Relaxed point defects in TiGeTe4 (Cmc21)

Each is one defect in a periodic cell, named by the atoms that it adds and removes. Nearby atoms may have rearranged, and its site needn't be the most stable one. Unless it was free, the lattice is the bulk crystal's, which may come from another functional.

Ti in place of one Ge atom (Ge7Te32Ti9, charge +4), loosely relaxed in r2SCAN+rVV10:
48
Lattice="5.859 8.0029 0 3.906 0 10.8593 9.7649 -8.0029 0" pbc="T T T"
Ti 9.825 -2.459 0.034
Ti 13.688 -2.454 0.04
Ti 7.79 5.536 0.032
Te 3.877 -0.354 0.317
Te 7.885 -0.345 0.33
Ti 5.882 -2.295 0.418
Te 11.765 -0.369 0.429
Te 5.843 7.651 0.391
Te 9.896 3.627 0.736
Te 7.789 -4.378 0.76
Te 11.748 -4.443 0.805
Te 5.892 3.562 0.81
Te 9.765 -1.935 2.905
Te 13.669 -1.932 2.944
Te 7.794 6.069 2.912
Te 5.841 -1.799 3.127
Ge 7.774 -3.695 3.429
Ge 11.713 -3.737 3.421
Te 7.792 1.64 3.43
Te 3.875 1.657 3.427
Ge 5.842 4.252 3.424
Ge 9.761 4.322 3.432
Te 9.719 -6.321 3.461
Te 11.68 1.594 3.491
Ti 5.845 2.441 5.436
Ti 11.691 -5.529 5.457
Ti 9.747 2.419 5.464
Ti 13.635 2.436 5.484
Te 3.854 0.409 5.836
Te 7.817 0.36 5.824
Te 15.622 0.366 5.824
Te 11.738 0.362 5.9
Te 9.704 -3.529 6.239
Te 7.824 4.403 6.214
Te 13.67 -3.602 6.256
Te 11.699 4.371 6.292
Te 5.872 1.931 8.333
Te 11.683 -6.026 8.419
Te 9.743 1.896 8.37
Te 13.691 1.933 8.422
Ge 7.834 3.738 8.837
Ge 13.731 -4.265 8.861
Ti 9.756 -4.226 8.853
Te 7.912 -1.813 8.855
Te 11.65 -1.839 8.882
Te 15.646 -1.619 8.873
Ge 11.679 3.692 8.888
Te 9.843 6.37 8.859

Ti in place of one Ge atom (Ge7Te32Ti9, charge -2), loosely relaxed in r2SCAN+rVV10:
48
Lattice="5.859 8.0029 0 3.906 0 10.8593 9.7649 -8.0029 0" pbc="T T T"
Ti 7.748 5.538 0.006
Te 7.908 -0.29 0.24
Ti 5.897 -2.112 0.341
Te 3.842 -0.327 0.293
Te 11.782 -0.385 0.36
Te 5.8 7.565 0.531
Te 7.773 -4.278 0.748
Te 11.735 -4.405 0.779
Te 5.894 3.567 0.828
Te 9.886 3.73 0.763
Te 9.765 -1.934 2.897
Te 13.669 -1.931 2.954
Te 7.794 6.061 2.962
Te 5.865 -1.829 3.186
Te 9.757 -6.108 3.317
Ge 11.64 -3.752 3.404
Te 3.871 1.616 3.393
Te 11.722 1.623 3.439
Te 7.806 1.651 3.388
Ge 5.833 4.297 3.431
Ge 7.835 -3.679 3.48
Ge 9.81 4.36 3.488
Ti 11.583 -5.592 5.417
Ti 5.844 2.436 5.399
Ti 9.787 2.422 5.431
Ti 13.761 2.405 5.446
Te 11.743 0.331 5.821
Te 3.844 0.385 5.809
Te 7.823 0.366 5.785
Te 15.582 0.416 6.038
Te 13.646 -3.706 6.224
Te 7.812 4.335 6.226
Te 9.749 -3.617 6.305
Te 11.715 4.274 6.308
Te 5.859 1.899 8.337
Te 11.614 -5.977 8.432
Te 9.733 1.885 8.367
Te 13.768 2.016 8.44
Te 7.875 -1.858 8.82
Te 11.658 -1.852 8.792
Te 15.642 -1.711 8.841
Ge 7.815 3.668 8.846
Ge 13.674 -4.351 8.861
Ge 11.706 3.624 8.926
Te 9.824 6.323 8.882
Ti 9.769 -4.071 9.269
Ti 13.765 -2.473 10.818
Ti 17.581 -2.483 10.838

Ti in place of one Ge atom (Ge7Te32Ti9, charge -4), loosely relaxed in r2SCAN+rVV10:
48
Lattice="5.859 8.0029 0 3.906 0 10.8593 9.7649 -8.0029 0" pbc="T T T"
Ti 5.83 -1.977 0.209
Te 11.768 -0.383 0.376
Te 3.783 -0.25 0.501
Te 7.932 -0.259 0.473
Te 5.803 7.569 0.534
Te 7.75 -4.263 0.729
Te 9.924 3.765 0.733
Te 11.739 -4.351 0.787
Te 5.928 3.599 0.835
Te 9.746 -1.94 2.907
Te 13.692 -1.929 2.965
Te 7.816 6.063 2.95
Te 5.856 -1.836 3.122
Te 9.776 -6.096 3.26
Ge 7.807 -3.702 3.426
Ge 11.637 -3.742 3.435
Te 11.692 1.589 3.422
Te 3.918 1.672 3.425
Te 7.811 1.718 3.451
Ge 5.865 4.301 3.467
Ge 9.812 4.341 3.463
Ti 11.592 -5.628 5.381
Ti 13.767 2.366 5.383
Ti 9.758 2.411 5.455
Ti 5.849 2.453 5.464
Te 11.699 0.29 5.807
Te 3.855 0.37 5.802
Te 7.781 0.354 5.828
Te 15.585 0.384 6.017
Te 9.752 -3.664 6.225
Te 13.613 -3.711 6.245
Te 11.734 4.244 6.273
Te 7.813 4.349 6.265
Te 11.614 -6.025 8.421
Te 5.862 1.913 8.392
Te 9.745 1.86 8.399
Te 13.772 1.976 8.387
Te 7.893 -1.994 8.771
Te 11.621 -1.932 8.769
Ge 13.625 -4.341 8.883
Te 15.641 -1.729 8.873
Ge 11.747 3.629 8.907
Ge 7.845 3.662 8.881
Te 9.851 6.328 8.863
Ti 9.776 -4.057 9.092
Ti 17.613 -2.475 10.847
Ti 13.7 -2.435 10.829
Ti 11.721 5.585 10.834

Ti in place of one Ge atom (Ge7Te32Ti9, charge +1, atomic moments summing to 0.9 μB), loosely relaxed in r2SCAN+rVV10:
48
Lattice="5.859 8.0029 0 3.906 0 10.8593 9.7649 -8.0029 0" pbc="T T T"
Ti 9.828 -2.459 0.007
Ti 5.902 -2.175 0.301
Te 3.823 -0.36 0.322
Te 7.909 -0.294 0.339
Te 11.767 -0.415 0.407
Te 5.814 7.593 0.372
Te 11.731 -4.402 0.817
Te 7.774 -4.314 0.786
Te 5.886 3.58 0.808
Te 9.881 3.687 0.752
Te 7.802 6.051 2.924
Te 9.753 -1.928 2.951
Te 13.671 -1.927 2.958
Te 5.851 -1.816 3.141
Te 9.725 -6.307 3.435
Ge 11.702 -3.683 3.436
Te 11.7 1.624 3.44
Te 3.859 1.668 3.389
Te 7.787 1.655 3.389
Ge 5.842 4.294 3.422
Ge 7.773 -3.639 3.507
Ge 9.795 4.354 3.462
Ti 11.69 -5.512 5.432
Ti 9.764 2.435 5.423
Ti 5.835 2.456 5.404
Ti 13.663 2.456 5.471
Te 3.86 0.408 5.788
Te 7.822 0.373 5.779
Te 11.745 0.364 5.833
Te 15.619 0.371 5.794
Te 7.814 4.351 6.216
Te 13.663 -3.641 6.25
Te 11.699 4.314 6.307
Te 9.739 -3.637 6.387
Te 5.855 1.907 8.34
Te 11.676 -6.016 8.414
Te 9.737 1.883 8.367
Te 13.704 1.947 8.425
Te 7.945 -1.822 8.839
Te 15.644 -1.65 8.843
Ge 7.817 3.679 8.832
Te 9.837 6.331 8.826
Ge 13.699 -4.316 8.871
Te 11.679 -1.798 8.881
Ge 11.695 3.627 8.906
Ti 9.759 -4.261 9.232
Ti 17.588 -2.484 10.835
Ti 11.683 5.519 10.846

Ti in place of one Te atom (Ge8Te31Ti9, charge +2, atomic moments summing to 1.7 μB), loosely relaxed in r2SCAN+rVV10:
48
Lattice="5.859 8.0029 0 3.906 0 10.8593 9.7649 -8.0029 0" pbc="T T T"
Ti 6.153 -2.484 0.009
Ti 7.539 5.492 0.022
Te 11.73 -0.373 0.344
Te 7.867 -0.324 0.338
Te 5.834 7.66 0.343
Te 11.74 -4.425 0.75
Te 7.91 -4.494 0.758
Te 5.83 3.466 0.766
Te 9.79 3.845 0.857
Ti 3.892 -1.473 1.518
Te 13.638 -1.983 2.909
Te 9.797 -1.939 2.887
Te 6.047 -1.783 3.101
Te 7.59 6.175 3.085
Te 3.844 1.503 3.275
Ge 5.702 4.127 3.342
Te 9.701 -6.398 3.395
Ge 7.932 -3.797 3.351
Ge 11.692 -3.758 3.361
Te 7.853 1.649 3.444
Te 11.671 1.729 3.407
Ge 9.753 4.419 3.517
Ti 11.661 -5.559 5.375
Ti 5.877 2.411 5.406
Ti 9.786 2.548 5.44
Ti 13.646 2.491 5.419
Te 3.918 0.403 5.77
Te 7.873 0.404 5.85
Te 11.719 0.406 5.774
Te 15.605 0.396 5.818
Te 13.674 -3.676 6.153
Te 9.775 -3.583 6.173
Te 7.777 4.381 6.24
Te 11.766 4.453 6.24
Te 11.668 -6.017 8.332
Te 9.803 1.994 8.344
Te 5.844 1.911 8.357
Te 13.679 2.016 8.375
Ge 13.677 -4.298 8.787
Ge 9.767 -4.205 8.787
Te 15.662 -1.663 8.818
Te 11.817 -1.597 8.792
Ge 7.799 3.69 8.844
Ge 11.734 3.783 8.83
Te 9.729 6.376 8.805
Te 7.827 -1.132 9.737
Ti 13.721 -2.459 10.807
Ti 17.54 -2.473 10.829

Ti in place of one Te atom (Ge8Te31Ti9, charge +4), relaxed in r2SCAN+rVV10:
48
Lattice="5.859 8.0029 0 3.906 0 10.8593 9.7649 -8.0029 0" pbc="T T T"
Te 7.889 -0.329 0.345
Te 11.731 -0.361 0.365
Te 5.815 7.663 0.367
Te 11.748 -4.452 0.744
Te 7.914 -4.516 0.752
Te 5.83 3.448 0.757
Te 9.791 3.819 0.84
Ti 3.915 -1.574 1.553
Te 9.818 -1.954 2.89
Te 13.624 -1.977 2.917
Te 7.611 6.187 3.036
Te 6.043 -1.795 3.076
Ge 7.962 -3.802 3.336
Te 3.876 1.505 3.315
Ge 5.688 4.143 3.326
Te 9.715 -6.42 3.413
Ge 11.706 -3.79 3.362
Te 11.692 1.699 3.423
Te 7.848 1.625 3.453
Ge 9.754 4.373 3.536
Ti 11.678 -5.583 5.392
Ti 5.87 2.424 5.421
Ti 9.778 2.531 5.439
Ti 13.641 2.486 5.432
Te 3.915 0.388 5.801
Te 11.696 0.398 5.79
Te 15.579 0.375 5.837
Te 7.853 0.392 5.867
Te 13.664 -3.651 6.16
Te 9.772 -3.583 6.162
Te 7.772 4.423 6.202
Te 11.75 4.477 6.216
Te 11.664 -6.003 8.321
Te 5.852 1.933 8.321
Te 9.799 2.034 8.295
Te 13.659 2.018 8.343
Ge 13.673 -4.261 8.784
Ge 9.754 -4.186 8.77
Te 11.805 -1.6 8.799
Te 15.649 -1.643 8.832
Ge 7.793 3.762 8.816
Ge 11.737 3.829 8.801
Te 9.731 6.404 8.814
Te 7.831 -1.089 9.825
Ti 10.105 -2.506 10.845
Ti 13.74 -2.456 10.821
Ti 17.527 -2.456 10.841
Ti 11.407 5.485 10.849

Ti in place of one Te atom (Ge8Te31Ti9, charge +6), loosely relaxed in r2SCAN+rVV10:
48
Lattice="5.859 8.0029 0 3.906 0 10.8593 9.7649 -8.0029 0" pbc="T T T"
Ti 6.115 -2.598 0.019
Ti 13.642 -2.423 0
Te 7.83 -0.363 0.371
Te 11.742 -0.342 0.403
Te 5.885 7.642 0.352
Te 7.942 -4.516 0.745
Te 9.784 3.506 0.692
Te 11.771 -4.434 0.763
Te 5.825 3.485 0.755
Ti 3.909 -0.573 1.824
Te 5.847 -1.956 2.862
Te 9.759 -1.951 2.895
Te 13.665 -1.958 2.922
Te 7.813 6.049 2.851
Ge 9.761 4.161 3.291
Te 9.757 -6.393 3.385
Ge 8.027 -3.91 3.351
Ge 11.683 -3.722 3.386
Te 11.692 1.596 3.405
Te 3.842 1.744 3.36
Ge 5.691 4.144 3.36
Te 7.809 1.549 3.459
Ti 13.587 2.448 5.447
Ti 11.63 -5.529 5.463
Ti 5.949 2.456 5.485
Ti 9.762 2.461 5.462
Te 11.676 0.329 5.797
Te 3.927 0.396 5.761
Te 15.57 0.361 5.791
Te 7.84 0.34 5.887
Te 9.697 -3.565 6.183
Te 13.682 -3.618 6.192
Te 7.834 4.458 6.192
Te 11.71 4.469 6.163
Te 11.683 -6.045 8.313
Te 5.867 1.933 8.325
Te 13.638 1.919 8.28
Te 9.774 1.98 8.3
Ge 11.736 3.789 8.743
Ge 9.727 -4.254 8.777
Ge 13.685 -4.241 8.812
Te 11.725 -1.652 8.842
Ge 7.811 3.809 8.803
Te 9.819 6.394 8.806
Te 15.65 -1.599 8.852
Te 7.846 -0.938 10.068
Ti 13.723 -2.431 10.846
Ti 11.507 5.427 10.843

Ti in place of one Te atom (Ge8Te31Ti9, charge -2), loosely relaxed in r2SCAN+rVV10:
48
Lattice="5.859 8.0029 0 3.906 0 10.8593 9.7649 -8.0029 0" pbc="T T T"
Ti 6.118 -2.44 0.042
Ti 7.559 5.556 0.111
Te 11.689 -0.345 0.33
Te 5.823 7.694 0.317
Te 7.81 -0.385 0.419
Te 11.732 -4.418 0.718
Te 5.819 3.497 0.707
Te 7.909 -4.452 0.77
Te 9.799 3.759 0.91
Ti 3.917 -1.596 1.74
Te 9.834 -1.966 2.893
Te 13.627 -2.028 2.886
Te 6.223 -1.573 3.007
Te 7.462 6.217 3.02
Te 3.874 1.65 3.195
Ge 11.721 -3.827 3.334
Ge 5.608 4 3.303
Te 9.662 -6.38 3.401
Ge 7.888 -3.72 3.377
Te 11.621 1.822 3.417
Te 7.94 1.765 3.474
Ge 9.71 4.534 3.608
Ti 11.776 -5.644 5.348
Ti 5.77 2.286 5.396
Ti 9.772 2.585 5.443
Ti 13.642 2.529 5.451
Te 11.74 0.41 5.763
Te 15.588 0.406 5.821
Te 7.823 0.397 5.863
Te 3.866 0.384 6.099
Te 13.67 -3.672 6.163
Te 9.793 -3.614 6.17
Te 7.7 4.372 6.23
Te 11.76 4.505 6.246
Te 11.662 -6 8.343
Te 9.817 2.023 8.322
Te 5.811 1.874 8.367
Te 13.676 2.078 8.396
Te 11.842 -1.533 8.747
Ge 13.674 -4.286 8.789
Ge 9.778 -4.14 8.82
Te 15.692 -1.633 8.803
Ge 7.782 3.671 8.836
Te 9.717 6.264 8.828
Ge 11.726 3.844 8.878
Te 7.811 -1.127 9.896
Ti 17.601 -2.478 10.81
Ti 13.705 -2.441 10.791

Ti in place of one Te atom (Ge8Te31Ti9, charge -4), loosely relaxed in r2SCAN+rVV10:
48
Lattice="5.859 8.0029 0 3.906 0 10.8593 9.7649 -8.0029 0" pbc="T T T"
Ti 6.143 -2.39 0.005
Ti 7.496 5.546 0.021
Te 7.87 -0.304 0.345
Te 11.75 -0.335 0.267
Te 5.804 7.6 0.424
Te 7.903 -4.394 0.717
Te 11.713 -4.397 0.735
Te 5.803 3.517 0.76
Te 9.972 3.618 0.789
Ti 3.884 -1.918 1.77
Te 9.794 -1.932 2.886
Te 13.587 -1.923 2.884
Te 6.18 -1.558 2.916
Te 7.393 6.354 2.944
Te 9.701 -6.096 3.298
Ge 7.926 -3.795 3.341
Te 3.842 1.545 3.283
Te 7.893 2.015 3.29
Ge 11.656 -3.768 3.362
Te 11.624 1.702 3.419
Ge 5.738 4.187 3.361
Ge 9.638 4.205 3.57
Ti 11.594 -5.615 5.369
Ti 5.998 2.316 5.388
Ti 9.73 2.314 5.432
Ti 13.761 2.42 5.396
Te 3.911 0.36 5.731
Te 11.835 0.32 5.812
Te 13.7 -3.767 6.146
Te 7.838 0.293 6.121
Te 15.634 0.43 6.101
Te 9.783 -3.531 6.171
Te 11.734 4.342 6.169
Te 7.796 4.363 6.203
Te 11.656 -6.007 8.339
Te 5.863 1.907 8.336
Te 9.82 1.966 8.353
Te 13.693 2.073 8.357
Te 11.834 -1.526 8.722
Te 9.689 6.397 8.727
Ge 13.685 -4.3 8.81
Ge 9.78 -4.132 8.807
Te 15.622 -1.791 8.795
Ge 7.832 3.691 8.818
Ge 11.72 3.837 8.814
Te 7.788 -1.14 9.995
Ti 13.719 -2.422 10.791
Ti 17.523 -2.442 10.789

Ti in place of one Te atom (Ge8Te31Ti9, charge +3, atomic moments summing to 0.8 μB), loosely relaxed in r2SCAN+rVV10:
48
Lattice="5.859 8.0029 0 3.906 0 10.8593 9.7649 -8.0029 0" pbc="T T T"
Ti 7.531 5.488 0.02
Te 7.904 -0.327 0.33
Te 11.746 -0.366 0.353
Te 5.839 7.672 0.36
Te 11.748 -4.439 0.748
Te 7.913 -4.501 0.751
Te 5.831 3.448 0.759
Te 9.804 3.821 0.849
Ti 3.868 -1.564 1.534
Te 13.633 -1.979 2.915
Te 9.816 -1.939 2.886
Te 6.031 -1.769 3.048
Te 7.61 6.171 3.086
Ge 7.947 -3.774 3.333
Te 3.858 1.515 3.305
Ge 5.686 4.127 3.329
Te 9.707 -6.401 3.4
Ge 11.704 -3.773 3.362
Te 7.848 1.647 3.438
Te 11.69 1.708 3.422
Ge 9.752 4.388 3.541
Ti 11.67 -5.565 5.382
Ti 5.867 2.417 5.409
Ti 9.785 2.537 5.437
Ti 13.642 2.503 5.421
Te 3.904 0.396 5.792
Te 7.85 0.406 5.847
Te 11.7 0.419 5.797
Te 15.579 0.398 5.825
Te 13.665 -3.661 6.165
Te 9.768 -3.578 6.158
Te 7.769 4.396 6.219
Te 11.748 4.469 6.227
Te 11.655 -6.002 8.335
Te 5.842 1.91 8.347
Te 9.798 2.02 8.325
Te 13.658 2.028 8.358
Ge 13.673 -4.296 8.786
Ge 9.75 -4.197 8.769
Te 15.658 -1.661 8.829
Te 11.822 -1.62 8.795
Ge 7.782 3.713 8.829
Ge 11.723 3.805 8.814
Te 9.725 6.391 8.819
Te 7.849 -1.126 9.781
Ti 10.11 -2.492 10.849
Ti 13.751 -2.463 10.818
Ti 17.546 -2.466 10.84

Ti in place of one Te atom (Ge8Te31Ti9, charge +1, atomic moments summing to 0.9 μB), loosely relaxed in r2SCAN+rVV10:
48
Lattice="5.859 8.0029 0 3.906 0 10.8593 9.7649 -8.0029 0" pbc="T T T"
Ti 7.506 5.527 0.037
Te 7.877 -0.383 0.338
Te 11.715 -0.38 0.328
Te 5.788 7.644 0.307
Te 11.741 -4.45 0.723
Te 7.906 -4.476 0.764
Te 5.822 3.472 0.766
Te 9.803 3.668 0.89
Ti 3.903 -1.768 1.717
Te 9.823 -1.968 2.882
Te 13.602 -1.999 2.902
Te 6.227 -1.64 2.925
Te 7.464 6.242 2.988
Ge 11.693 -3.8 3.344
Te 3.857 1.5 3.302
Ge 5.712 4.147 3.35
Te 9.651 -6.388 3.41
Ge 7.892 -3.76 3.373
Te 11.622 1.775 3.408
Te 7.931 1.746 3.453
Ge 9.78 4.424 3.611
Ti 11.67 -5.576 5.367
Ti 5.865 2.4 5.391
Ti 9.802 2.541 5.448
Ti 13.628 2.499 5.429
Te 3.908 0.374 5.786
Te 7.839 0.417 5.843
Te 11.762 0.381 5.76
Te 15.607 0.398 5.83
Te 13.673 -3.684 6.16
Te 9.779 -3.588 6.153
Te 7.759 4.399 6.221
Te 11.777 4.495 6.219
Te 11.667 -6.013 8.338
Te 5.851 1.907 8.346
Te 9.805 2.002 8.346
Te 13.669 2.051 8.366
Te 11.838 -1.588 8.732
Ge 13.679 -4.298 8.785
Ge 9.774 -4.185 8.781
Te 15.67 -1.66 8.795
Ge 7.808 3.694 8.817
Ge 11.724 3.814 8.825
Te 9.727 6.379 8.757
Te 7.823 -1.051 9.972
Ti 10.082 -2.465 10.848
Ti 13.721 -2.463 10.793
Ti 17.536 -2.478 10.812

Ti in place of one Te atom (Ge8Te31Ti9, charge -3, atomic moments summing to 0.8 μB), loosely relaxed in r2SCAN+rVV10:
48
Lattice="5.859 8.0029 0 3.906 0 10.8593 9.7649 -8.0029 0" pbc="T T T"
Ti 7.466 5.522 0.006
Te 7.902 -0.288 0.3
Te 11.746 -0.335 0.263
Te 5.781 7.607 0.394
Te 7.911 -4.404 0.728
Te 11.715 -4.4 0.74
Te 5.801 3.501 0.775
Te 9.96 3.631 0.765
Ti 3.88 -1.945 1.832
Te 9.796 -1.92 2.879
Te 13.589 -1.921 2.884
Te 6.19 -1.551 2.91
Te 7.392 6.358 2.963
Te 9.698 -6.108 3.309
Ge 7.92 -3.771 3.338
Te 3.843 1.543 3.298
Te 7.88 1.986 3.294
Ge 11.659 -3.761 3.362
Te 11.63 1.684 3.413
Ge 5.736 4.195 3.372
Ge 9.627 4.165 3.569
Ti 11.595 -5.599 5.372
Ti 5.993 2.32 5.394
Ti 9.721 2.303 5.433
Ti 13.752 2.43 5.387
Te 3.91 0.376 5.746
Te 11.822 0.322 5.799
Te 13.701 -3.75 6.147
Te 7.832 0.291 6.14
Te 15.63 0.429 6.061
Te 9.779 -3.527 6.162
Te 11.728 4.342 6.155
Te 7.798 4.365 6.207
Te 11.66 -5.995 8.345
Te 5.862 1.897 8.34
Te 9.817 1.961 8.349
Te 13.697 2.053 8.341
Te 11.847 -1.549 8.713
Te 9.703 6.378 8.736
Ge 13.696 -4.298 8.804
Ge 9.775 -4.146 8.788
Te 15.64 -1.756 8.78
Ge 7.826 3.684 8.819
Ge 11.723 3.818 8.795
Te 7.783 -1.047 10.109
Ti 10.087 -2.384 10.847
Ti 13.738 -2.427 10.785
Ti 17.515 -2.447 10.79

Ge in place of one Ti atom (Ge9Te32Ti7, charge -2), loosely relaxed in r2SCAN+rVV10:
48
Lattice="5.859 8.0029 0 3.906 0 10.8593 9.7649 -8.0029 0" pbc="T T T"
Ti 5.794 -2.518 0.012
Ti 7.84 5.506 0.026
Te 7.743 -0.497 0.277
Te 11.784 -0.405 0.302
Te 3.912 -0.401 0.374
Te 5.903 7.653 0.363
Ge 9.795 -2.466 0.602
Te 5.911 3.623 0.804
Te 9.754 3.57 0.839
Te 7.742 -4.449 0.882
Te 11.908 -4.398 0.858
Te 13.708 -1.883 2.949
Te 5.825 -1.927 2.983
Te 7.808 6.077 2.967
Te 9.75 -1.876 3.28
Te 9.736 -6.303 3.41
Te 3.841 1.667 3.408
Te 7.804 1.655 3.403
Te 11.736 1.668 3.414
Ge 5.85 4.319 3.42
Ge 9.742 4.296 3.449
Ge 7.756 -3.714 3.467
Ge 11.763 -3.667 3.456
Ti 11.719 -5.546 5.438
Ti 13.644 2.411 5.447
Ti 5.846 2.496 5.407
Ti 9.737 2.456 5.439
Te 15.659 0.348 5.8
Te 3.922 0.397 5.821
Te 11.652 0.353 5.815
Te 7.719 0.48 5.885
Te 13.659 -3.585 6.188
Te 7.817 4.396 6.243
Te 9.724 -3.711 6.305
Te 11.711 4.332 6.28
Te 11.771 -6.006 8.363
Te 13.638 1.835 8.385
Te 9.72 1.927 8.385
Te 5.821 2.034 8.363
Te 11.515 -1.679 8.673
Te 15.896 -1.547 8.682
Ge 9.743 -4.394 8.904
Ge 13.599 -3.989 8.878
Te 7.794 -1.75 8.884
Ge 11.725 3.623 8.9
Ge 7.797 3.73 8.858
Te 9.917 6.319 8.86
Ti 17.679 -2.414 10.828

Ge in place of one Ti atom (Ge9Te32Ti7, charge -4), loosely relaxed in r2SCAN+rVV10:
48
Lattice="5.859 8.0029 0 3.906 0 10.8593 9.7649 -8.0029 0" pbc="T T T"
Ti 5.741 -2.465 0.03
Ti 7.832 5.521 0.038
Te 7.682 -0.467 0.258
Te 11.791 -0.399 0.272
Te 5.898 7.676 0.327
Te 3.842 -0.402 0.504
Ge 9.795 -2.442 0.584
Te 11.869 -4.364 0.796
Te 5.894 3.624 0.8
Te 7.717 -4.411 0.882
Te 9.752 3.575 0.857
Te 13.707 -1.895 2.935
Te 5.819 -1.891 3.031
Te 7.814 6.107 2.972
Te 9.769 -1.887 3.27
Te 3.947 1.87 3.301
Te 9.752 -6.313 3.389
Ge 11.81 -3.732 3.413
Te 7.838 1.635 3.396
Te 11.75 1.678 3.415
Ge 5.823 4.277 3.419
Ge 7.768 -3.687 3.471
Ge 9.735 4.327 3.46
Ti 11.814 -5.625 5.405
Ti 5.765 2.387 5.391
Ti 13.664 2.417 5.444
Ti 9.742 2.46 5.434
Te 15.641 0.327 5.779
Te 11.656 0.356 5.822
Te 7.715 0.448 5.864
Te 3.866 0.408 6.08
Te 13.67 -3.603 6.196
Te 7.791 4.351 6.231
Te 9.763 -3.744 6.286
Te 11.714 4.33 6.28
Te 11.773 -6.02 8.359
Te 9.725 1.939 8.379
Te 13.648 1.859 8.375
Te 5.826 1.965 8.365
Te 15.887 -1.532 8.634
Te 11.537 -1.671 8.661
Ge 9.751 -4.355 8.911
Ge 13.622 -4.01 8.884
Te 7.804 -1.726 8.915
Ge 11.733 3.64 8.909
Ge 7.773 3.707 8.853
Te 9.9 6.238 8.878
Ti 17.701 -2.433 10.819

Ge in place of one Te atom (Ge9Te31Ti8, charge +2), relaxed in r2SCAN+rVV10:
48
Lattice="5.859 8.0029 0 3.906 0 10.8593 9.7649 -8.0029 0" pbc="T T T"
Ti 13.669 -2.459 0.021
Ti 9.818 -2.435 0.011
Ti 6.026 -2.616 0.065
Ti 7.669 5.358 0.053
Te 7.735 -0.359 0.373
Te 11.752 -0.331 0.375
Te 5.977 7.627 0.359
Te 7.944 -4.494 0.761
Te 11.753 -4.387 0.813
Te 5.797 3.465 0.795
Te 9.812 3.52 0.834
Ge 3.906 -0.329 0.969
Te 5.745 -1.849 2.831
Te 7.894 6.154 2.805
Te 9.745 -1.896 2.913
Te 13.674 -1.909 2.924
Ge 7.865 -3.733 3.334
Te 9.714 -6.328 3.414
Ge 11.687 -3.684 3.427
Te 11.657 1.643 3.432
Ge 5.773 4.251 3.363
Ge 9.742 4.283 3.415
Te 7.762 1.616 3.464
Te 3.856 1.749 3.478
Ti 9.739 2.475 5.432
Ti 13.61 2.482 5.436
Ti 11.675 -5.491 5.451
Ti 5.888 2.489 5.472
Te 3.937 0.426 5.832
Te 11.732 0.377 5.819
Te 15.643 0.401 5.801
Te 7.836 0.377 5.868
Te 9.724 -3.593 6.227
Te 13.692 -3.609 6.229
Te 7.82 4.407 6.25
Te 11.719 4.391 6.254
Te 11.717 -6.039 8.347
Te 5.861 1.919 8.409
Te 9.746 1.913 8.367
Te 13.665 1.916 8.358
Ge 9.749 -4.314 8.836
Ge 13.701 -4.298 8.849
Ge 11.72 3.658 8.839
Te 11.767 -1.696 8.876
Te 15.678 -1.658 8.864
Ge 7.815 3.696 8.853
Te 9.798 6.292 8.863
Te 7.834 -1.546 9.396

Ge in place of one Te atom (Ge9Te31Ti8, charge -2), relaxed in r2SCAN+rVV10:
48
Lattice="5.859 8.0029 0 3.906 0 10.8593 9.7649 -8.0029 0" pbc="T T T"
Ti 5.807 -2.448 0.007
Ti 9.728 -2.437 0.02
Ti 13.733 -2.438 0.014
Ti 7.888 5.561 0.009
Te 7.817 -0.372 0.389
Te 11.733 -0.392 0.412
Te 5.887 7.638 0.38
Ge 3.938 -0.608 0.552
Te 7.856 -4.373 0.829
Te 11.768 -4.334 0.82
Te 9.807 3.518 0.812
Te 5.912 3.647 0.821
Te 5.808 -1.923 2.913
Te 7.842 6.09 2.914
Te 9.737 -1.91 2.998
Te 13.69 -1.909 3.001
Te 9.724 -6.325 3.401
Ge 7.768 -3.677 3.439
Ge 11.712 -3.665 3.427
Te 3.878 1.661 3.4
Te 7.773 1.652 3.446
Te 11.665 1.658 3.405
Ge 5.873 4.314 3.444
Ge 9.741 4.285 3.401
Ti 11.709 -5.513 5.412
Ti 5.831 2.469 5.447
Ti 9.733 2.463 5.427
Ti 13.652 2.472 5.417
Te 3.894 0.414 5.816
Te 11.728 0.374 5.802
Te 15.645 0.388 5.786
Te 7.806 0.371 5.868
Te 9.748 -3.621 6.228
Te 11.706 4.372 6.225
Te 13.67 -3.617 6.261
Te 7.805 4.377 6.255
Te 11.686 -6.025 8.367
Te 5.84 1.978 8.413
Te 9.759 1.957 8.391
Te 13.664 1.97 8.354
Te 11.716 -1.616 8.839
Te 9.821 6.378 8.839
Ge 13.645 -4.27 8.883
Ge 9.719 -4.229 8.855
Te 15.661 -1.624 8.856
Te 7.825 -1.543 8.945
Ge 7.831 3.724 8.882
Ge 11.746 3.764 8.855

Ge in place of one Te atom (Ge9Te31Ti8, charge -4), relaxed in r2SCAN+rVV10:
48
Lattice="5.859 8.0029 0 3.906 0 10.8593 9.7649 -8.0029 0" pbc="T T T"
Ti 5.802 -2.43 0.002
Ti 9.802 -2.443 0.016
Ti 13.719 -2.443 0.036
Ti 7.854 5.566 0.019
Te 7.807 -0.375 0.385
Te 11.737 -0.349 0.402
Te 5.841 7.594 0.508
Ge 3.916 -0.617 0.567
Te 7.848 -4.338 0.801
Te 11.759 -4.341 0.822
Te 9.796 3.522 0.808
Te 5.91 3.615 0.837
Te 5.809 -1.93 2.913
Te 7.836 6.069 2.945
Te 9.75 -1.93 2.989
Te 13.707 -1.906 3.008
Te 9.8 -6.087 3.293
Ge 7.816 -3.728 3.418
Ge 11.668 -3.732 3.443
Te 3.89 1.603 3.414
Te 11.707 1.616 3.388
Ge 9.759 4.281 3.406
Te 7.786 1.642 3.453
Ge 5.858 4.304 3.456
Ti 11.61 -5.636 5.42
Ti 9.749 2.443 5.428
Ti 13.782 2.377 5.387
Ti 5.823 2.444 5.46
Te 11.718 0.343 5.791
Te 3.882 0.351 5.823
Te 7.795 0.341 5.875
Te 15.599 0.381 6.059
Te 9.766 -3.631 6.244
Te 11.733 4.314 6.202
Te 13.632 -3.685 6.257
Te 7.804 4.354 6.259
Te 11.676 -6.052 8.401
Te 5.843 1.948 8.425
Te 9.764 1.959 8.38
Te 13.672 1.958 8.353
Te 11.749 -1.599 8.823
Ge 11.747 3.771 8.847
Ge 13.643 -4.304 8.897
Ge 9.723 -4.235 8.866
Te 15.678 -1.722 8.913
Ge 7.831 3.713 8.897
Te 9.83 6.373 8.877
Te 7.81 -1.535 8.951
